Relaxed structures: LiTlZnSe2

The amount of In in LiTlZnSe2 was varied, by putting it in place of one Tl atom in cells of 45 and 20 atoms. In each cell the atoms and the lattice relaxed.

LiTlZnSe2 (P3m1), relaxed in LDA (SIESTA):
{"group": "P3m1", "cell": {"a": 4.112, "c": 7.726}, "sites": [["Li", "1a", 0, 0, 0.9996], ["Se", "1a", 0, 0, 0.6626], ["Se", "1c", "2/3", "1/3", 0.0906], ["Tl", "1b", "1/3", "2/3", 0.349], ["Zn", "1c", "2/3", "1/3", 0.7698]]}

In substituting for Tl in LiTlZnSe2 (P3m1), 11.1% In, relaxed in r2SCAN+rVV10 (our DFT code):
{"group": "R3m", "cell": {"a": 12.401, "c": 23.773}, "sites": [["In", "3a", 0, 0, 0.9943], ["Li", "9b", 0.1088, 0.5544, 0.5543], ["Li", "9b", 0.1106, 0.5553, 0.8891], ["Li", "9b", 0.1111, 0.2221, 0.556], ["Se", "9b", 0.1103, 0.5552, 0.4453], ["Se", "9b", 0.1104, 0.5552, 0.7795], ["Se", "9b", 0.1109, 0.2218, 0.4463], ["Se", "9b", 0.22, 0.11, 0.9169], ["Se", "9b", 0.2219, 0.111, 0.2509], ["Se", "9b", 0.2221, 0.1111, 0.5852], ["Tl", "3a", 0, 0, 0.3373], ["Tl", "3a", 0, 0, 0.6709], ["Tl", "18c", 0.0009, 0.3353, 0.6713], ["Zn", "9b", 0.2206, 0.1103, 0.1459], ["Zn", "9b", 0.2218, 0.4437, 0.147], ["Zn", "9b", 0.222, 0.111, 0.8119]]}

In substituting for Tl in LiTlZnSe2 (P3m1), 11.1% In, relaxed in rVV10 (our DFT code):
{"group": "R3m", "cell": {"a": 12.657, "c": 23.875}, "sites": [["In", "3a", 0, 0, 0.9991], ["Li", "9b", 0.1096, 0.5548, 0.5557], ["Li", "9b", 0.1108, 0.5554, 0.8897], ["Li", "9b", 0.1111, 0.5555, 0.2234], ["Se", "9b", 0.1107, 0.5554, 0.4439], ["Se", "9b", 0.1108, 0.5554, 0.7772], ["Se", "9b", 0.111, 0.222, 0.4444], ["Se", "9b", 0.2205, 0.1102, 0.9179], ["Se", "9b", 0.2219, 0.1109, 0.2511], ["Se", "9b", 0.2222, 0.1111, 0.5851], ["Tl", "3a", 0, 0, 0.3383], ["Tl", "3a", 0, 0, 0.6718], ["Tl", "18c", 0, 0.3341, 0.6719], ["Zn", "9b", 0.2211, 0.1105, 0.1452], ["Zn", "9b", 0.2218, 0.4436, 0.146], ["Zn", "9b", 0.2221, 0.1111, 0.8118]]}

In substituting for Tl in LiTlZnSe2 (P3m1), 11.1% In, relaxed in LDA (SIESTA):
{"group": "R3m", "cell": {"a": 12.327, "c": 23.187}, "sites": [["In", "3a", 0, 0, 0.0003], ["Li", "9b", 0.1096, 0.5548, 0.5548], ["Li", "9b", 0.1107, 0.5554, 0.8887], ["Li", "9b", 0.1109, 0.5555, 0.2224], ["Se", "9b", 0.1107, 0.5554, 0.443], ["Se", "9b", 0.1108, 0.5554, 0.7763], ["Se", "9b", 0.111, 0.222, 0.4435], ["Se", "9b", 0.2204, 0.1102, 0.9191], ["Se", "9b", 0.2218, 0.1109, 0.2524], ["Se", "9b", 0.2222, 0.1111, 0.5863], ["Tl", "3a", 0, 0, 0.3388], ["Tl", "3a", 0, 0, 0.6723], ["Tl", "18c", 0.0001, 0.3341, 0.6723], ["Zn", "9b", 0.2212, 0.1106, 0.1453], ["Zn", "9b", 0.2219, 0.4438, 0.1461], ["Zn", "9b", 0.222, 0.111, 0.8121]]}

In substituting for Tl in LiTlZnSe2 (P3m1), 25% In, relaxed in r2SCAN+rVV10 (our DFT code):
{"group": "P3m1", "cell": {"a": 8.255, "c": 7.949}, "sites": [["In", "1a", 0, 0, 0.315], ["Li", "1b", "1/3", "2/3", 0.9999], ["Li", "3d", 0.3371, 0.1685, 0.9986], ["Se", "1b", "1/3", "2/3", 0.6734], ["Se", "1c", "2/3", "1/3", 0.0923], ["Se", "3d", 0.1655, 0.3311, 0.0851], ["Se", "3d", 0.3356, 0.1678, 0.672], ["Tl", "3d", 0.0006, 0.5003, 0.3506], ["Zn", "1c", "2/3", "1/3", 0.7769], ["Zn", "3d", 0.1655, 0.331, 0.7701]]}

In substituting for Tl in LiTlZnSe2 (P3m1), 25% In, relaxed in rVV10 (our DFT code):
{"group": "P3m1", "cell": {"a": 8.434, "c": 7.959}, "sites": [["In", "1c", "2/3", "1/3", 0.6694], ["Li", "1b", "1/3", "2/3", 0.9969], ["Li", "3d", 0.3309, 0.1655, 0.9984], ["Se", "1a", 0, 0, 0.9095], ["Se", "1b", "1/3", "2/3", 0.3327], ["Se", "3d", 0.3324, 0.1662, 0.3346], ["Se", "3d", 0.501, 0.002, 0.9127], ["Tl", "3d", 0.1668, 0.3335, 0.6486], ["Zn", "1a", 0, 0, 0.228], ["Zn", "3d", 0.5008, 0.0016, 0.2313]]}

In substituting for Tl in LiTlZnSe2 (P3m1), 25% In, relaxed in LDA (SIESTA):
{"group": "P3m1", "cell": {"a": 8.213, "c": 7.731}, "sites": [["In", "1c", "2/3", "1/3", 0.6665], ["Li", "1a", 0, 0, 0.9999], ["Li", "3d", 0.0026, 0.5013, 0.0015], ["Se", "1a", 0, 0, 0.3353], ["Se", "1b", "1/3", "2/3", 0.9052], ["Se", "3d", 0.0013, 0.5006, 0.3374], ["Se", "3d", 0.3356, 0.1678, 0.9093], ["Tl", "3d", 0.1663, 0.3326, 0.6475], ["Zn", "1b", "1/3", "2/3", 0.2269], ["Zn", "3d", 0.335, 0.1675, 0.2309]]}
